Relaxed surfaces of Mg2O4InK (P2/m)

Miller indices refer to the conventional cell with roughly a = 5.4 Å, b = 3.1 Å, c = 11.2 Å, beta = 99.2°. A slab's termination, or an adsorbate's site, needn't be the most stable one. Unless it was free, the lattice is the bulk crystal's, which may come from another functional.

A (11-3) slab (10 In, 10 K, 20 Mg and 40 O atoms), relaxed in r2SCAN+rVV10:
80
Lattice="6.2526 0 0 -0.1381 13.1905 0 0 0 25.3574" pbc="T T F"
K 1.508 8.036 7.634
K 4.613 8.047 7.592
O -0.081 10.279 7.746
O 3.123 10.253 7.705
In 1.533 11.537 8.018
Mg 4.626 11.5 8.118
O 3.054 0.094 8.206
O 6.212 0.094 8.177
O 6.125 5.811 8.238
Mg 4.619 1.44 8.344
In 1.505 4.475 8.289
O 3.078 5.818 8.314
Mg 1.526 1.452 8.386
O 3.083 2.945 8.365
O 6.19 2.96 8.362
Mg 4.588 4.473 8.429
O 4.513 11.683 10.135
O 1.482 11.67 10.168
K 3.003 9.519 10.255
K 6.144 9.525 10.285
O 1.5 1.533 10.446
O 4.631 1.524 10.412
Mg 3.01 6.104 10.424
In 6.158 6.109 10.4
Mg 2.988 12.997 10.393
In 6.115 12.997 10.382
Mg 3.058 2.942 10.518
Mg 6.192 2.952 10.525
O 1.497 4.446 10.538
O 4.617 4.451 10.524
O 4.532 7.421 10.533
O 1.494 7.41 10.622
O 3.059 0.025 12.431
O 0.014 0.007 12.497
O 3.051 3.014 12.628
O 6.17 3.009 12.631
Mg 1.531 1.342 12.669
In 4.649 1.341 12.687
Mg 1.478 4.476 12.679
Mg 4.604 4.476 12.679
O 3.039 5.943 12.726
O 6.158 5.939 12.729
Mg 1.425 7.61 12.688
In 4.56 7.612 12.67
K 1.409 11.072 12.679
K 4.535 11.072 12.679
O 2.942 8.945 12.861
O 6.15 8.928 12.926
O 1.462 1.543 14.735
O 4.677 1.532 14.824
O 1.46 4.506 14.82
O 4.592 4.502 14.833
Mg 3.017 6.001 14.832
Mg 6.151 6.011 14.84
Mg 6.199 2.849 14.934
O 1.456 7.42 14.911
O 4.578 7.429 14.946
In 3.051 2.844 14.958
In 2.956 9.146 14.976
Mg 6.082 9.146 14.964
K 2.926 12.618 15.073
K 6.068 12.624 15.102
O 1.337 10.474 15.189
O 4.558 10.46 15.222
Mg 4.621 4.479 16.928
O 6.131 3.135 17.043
O 3.019 5.992 16.996
O 6.126 6.008 16.993
Mg 1.431 7.501 16.971
Mg 4.59 7.513 17.014
O 3.084 3.142 17.12
In 1.451 4.478 17.069
O 2.997 8.858 17.18
O 6.155 8.859 17.152
Mg 4.445 10.643 17.239
In 1.286 10.606 17.339
O 2.9 11.864 17.612
K 1.448 0.917 17.724
O 5.947 11.89 17.652
K 4.596 0.905 17.765

A (001) slab (4 In, 4 K, 8 Mg and 16 O atoms), relaxed in r2SCAN+rVV10:
32
Lattice="5.3985 0 0 0 6.3089 0 0 0 26.5949" pbc="T T F"
K 0.859 1.484 8.046
K 4.473 4.638 8.022
O 2.76 1.484 9.656
O 2.8 4.638 9.735
O 5.365 3.072 9.766
O 5.365 6.204 9.766
Mg 4.497 1.484 10.698
In 1.835 3.07 10.705
In 1.835 6.207 10.705
Mg 4.531 4.638 10.86
O 0.915 1.484 12.123
O 3.605 3.065 12.13
O 0.887 4.638 12.146
O 3.605 6.211 12.13
Mg 2.712 1.484 13.28
Mg 0 3.061 13.297
Mg 2.686 4.638 13.315
Mg 0 6.216 13.297
O 4.512 1.484 14.449
O 1.793 3.057 14.465
O 4.484 4.638 14.472
O 1.793 6.22 14.465
Mg 0.868 1.484 15.735
In 3.563 3.052 15.89
Mg 0.901 4.638 15.897
In 3.563 6.224 15.89
O 0.033 3.05 16.829
O 0.033 6.227 16.829
O 2.598 1.484 16.86
O 2.638 4.638 16.939
K 4.54 4.638 18.548
K 0.925 1.484 18.572

A (001) slab (8 In, 8 K, 16 Mg and 32 O atoms), relaxed in r2SCAN+rVV10 with the first 36 atoms held:
64
Lattice="5.3985 0 0 0 6.3089 0 0 0 37.6298" pbc="T T F"
Mg 0 0 13.297
Mg 2.699 1.577 13.297
Mg 0 3.154 13.297
Mg 2.699 4.732 13.297
O 1.793 0 14.464
O 4.499 1.577 14.453
O 1.793 3.154 14.464
O 4.499 4.732 14.453
In 3.563 0 15.851
Mg 0.853 1.577 15.859
In 3.563 3.154 15.851
Mg 0.853 4.732 15.859
O 0.006 0 16.837
O 0.006 3.154 16.837
O 2.609 1.577 16.891
O 2.609 4.732 16.891
K 1.763 0 18.815
K 4.463 1.577 18.815
K 1.763 3.154 18.815
K 4.463 4.732 18.815
O 0.918 1.577 20.739
O 0.918 4.732 20.739
O 3.521 0 20.793
O 3.521 3.154 20.793
In 5.362 0 21.778
Mg 2.673 1.577 21.77
In 5.362 3.154 21.778
Mg 2.673 4.732 21.77
O 1.733 0 23.166
O 4.426 1.577 23.177
O 1.733 3.154 23.166
O 4.426 4.732 23.177
Mg 3.527 0 24.332
Mg 0.827 1.577 24.332
Mg 3.527 3.154 24.332
Mg 0.827 4.732 24.332
K 0.862 1.575 8.047
K 4.472 4.73 8.02
O 2.763 1.576 9.659
O 2.804 4.731 9.737
O 5.366 3.162 9.764
O 5.366 6.296 9.765
Mg 4.499 1.577 10.706
In 1.836 3.162 10.705
In 1.836 6.3 10.705
Mg 4.536 4.731 10.857
O 0.91 1.576 12.125
O 3.607 3.157 12.132
O 0.89 4.73 12.141
O 3.606 6.303 12.132
O 5.318 0.002 25.498
O 2.636 1.576 25.489
O 5.319 3.149 25.498
O 2.616 4.731 25.505
Mg 4.389 1.577 26.773
In 1.69 0.007 26.925
In 1.69 3.145 26.925
Mg 4.426 4.731 26.924
O 3.559 0.008 27.866
O 0.723 1.576 27.893
O 3.559 3.142 27.865
O 0.763 4.731 27.971
K 4.453 1.576 29.61
K 2.664 4.729 29.583

A (11-3) slab (16 In, 16 K, 32 Mg and 64 O atoms), relaxed in r2SCAN+rVV10 with the first 44 atoms held:
128
Lattice="6.2526 0 0 -0.1381 13.1905 0 0 0 32.1929" pbc="T T F"
O 3.027 5.948 12.797
O 6.159 5.941 12.805
Mg 1.419 7.601 12.774
In 4.554 7.598 12.783
O 2.935 8.95 12.95
O 6.144 8.931 13.02
O 1.473 1.513 14.616
O 4.683 1.495 14.686
O 1.459 4.504 14.831
O 4.591 4.497 14.839
In 3.063 2.847 14.853
Mg 6.198 2.843 14.861
Mg 3.013 5.968 14.957
Mg 6.139 5.968 14.957
K 2.944 12.564 14.957
K 6.07 12.564 14.957
O 1.435 7.44 15.075
O 4.567 7.433 15.084
In 2.963 9.09 15.062
Mg 6.08 9.094 15.053
O 1.343 10.442 15.229
O 4.553 10.424 15.299
O 6.134 3.005 16.894
O 3.091 2.987 16.964
In 1.472 4.339 17.131
Mg 4.607 4.335 17.14
O 3 5.989 17.118
O 6.12 5.996 17.109
K 1.491 0.865 17.236
K 4.617 0.865 17.236
Mg 1.422 7.461 17.236
Mg 4.548 7.461 17.236
In 1.372 10.582 17.34
Mg 4.489 10.586 17.331
O 2.976 8.925 17.362
O 6.096 8.932 17.354
O 6.004 11.934 17.507
O 2.961 11.916 17.577
O 1.5 4.479 19.243
O 4.543 4.498 19.173
Mg 3.015 5.827 19.418
In 6.133 5.831 19.41
O 1.408 7.481 19.396
O 4.529 7.488 19.388
K 1.513 8.05 7.616
K 4.618 8.055 7.582
O -0.071 10.278 7.73
O 3.13 10.25 7.69
In 1.543 11.54 7.991
O 6.216 0.112 8.145
Mg 4.635 11.492 8.094
O 3.051 0.11 8.183
Mg 4.618 1.467 8.319
In 1.504 4.52 8.304
O 3.079 5.864 8.338
O 6.125 5.859 8.27
Mg 1.527 1.481 8.365
O 3.082 2.982 8.353
O 6.192 2.998 8.35
Mg 4.59 4.516 8.443
O 1.487 11.655 10.138
O 4.52 11.672 10.104
K 3.004 9.507 10.268
K 6.142 9.514 10.297
In -0.129 12.99 10.332
O 1.498 1.549 10.417
O 4.633 1.541 10.371
In 6.153 6.136 10.447
Mg 2.993 12.982 10.35
Mg 3.056 2.969 10.501
Mg 6.195 2.979 10.512
O 1.496 4.478 10.543
O 4.615 4.482 10.53
Mg 3.009 6.128 10.468
O 4.529 7.44 10.625
O 1.491 7.429 10.692
O -0.12 13.171 12.431
O 2.925 13.189 12.368
Mg 1.536 1.327 12.597
In 4.654 1.332 12.598
O 3.053 3.028 12.581
O 6.169 3.024 12.596
Mg 1.472 4.494 12.702
Mg 4.608 4.492 12.704
K 1.409 11.033 12.662
K 4.533 11.032 12.668
K 3.026 2.396 19.531
K 6.154 2.397 19.525
Mg 2.962 8.935 19.491
Mg 6.079 8.937 19.489
O 1.381 10.401 19.612
O 4.518 10.405 19.597
Mg 2.899 12.102 19.596
In 6.033 12.097 19.595
O 1.509 0.24 19.825
O 4.555 0.258 19.762
O 2.943 6 21.501
O 6.158 5.989 21.568
O 2.938 8.951 21.65
Mg 1.425 7.301 21.725
In 4.534 7.293 21.746
O 6.072 8.947 21.663
Mg 1.378 10.46 21.692
Mg 4.492 10.45 21.681
Mg 1.441 0.447 21.843
O 2.937 11.88 21.776
O 6.054 11.888 21.822
In 4.564 0.439 21.861
K 1.431 3.922 21.925
K 4.545 3.915 21.896
O 2.948 1.774 22.055
O 6.168 1.757 22.089
Mg 6.097 8.913 23.75
O 1.352 10.447 23.84
O 4.495 10.431 23.843
Mg 2.908 11.948 23.827
O 1.355 7.565 23.855
O 4.562 7.569 23.923
In 2.93 8.909 23.889
Mg 6.069 11.962 23.874
O 1.522 0.128 24.01
O 4.609 0.126 24.048
Mg 6.052 1.937 24.099
In 2.892 1.889 24.201
O 1.304 3.179 24.503
O 4.506 3.151 24.463
K 2.922 5.379 24.576
K 6.069 5.374 24.611
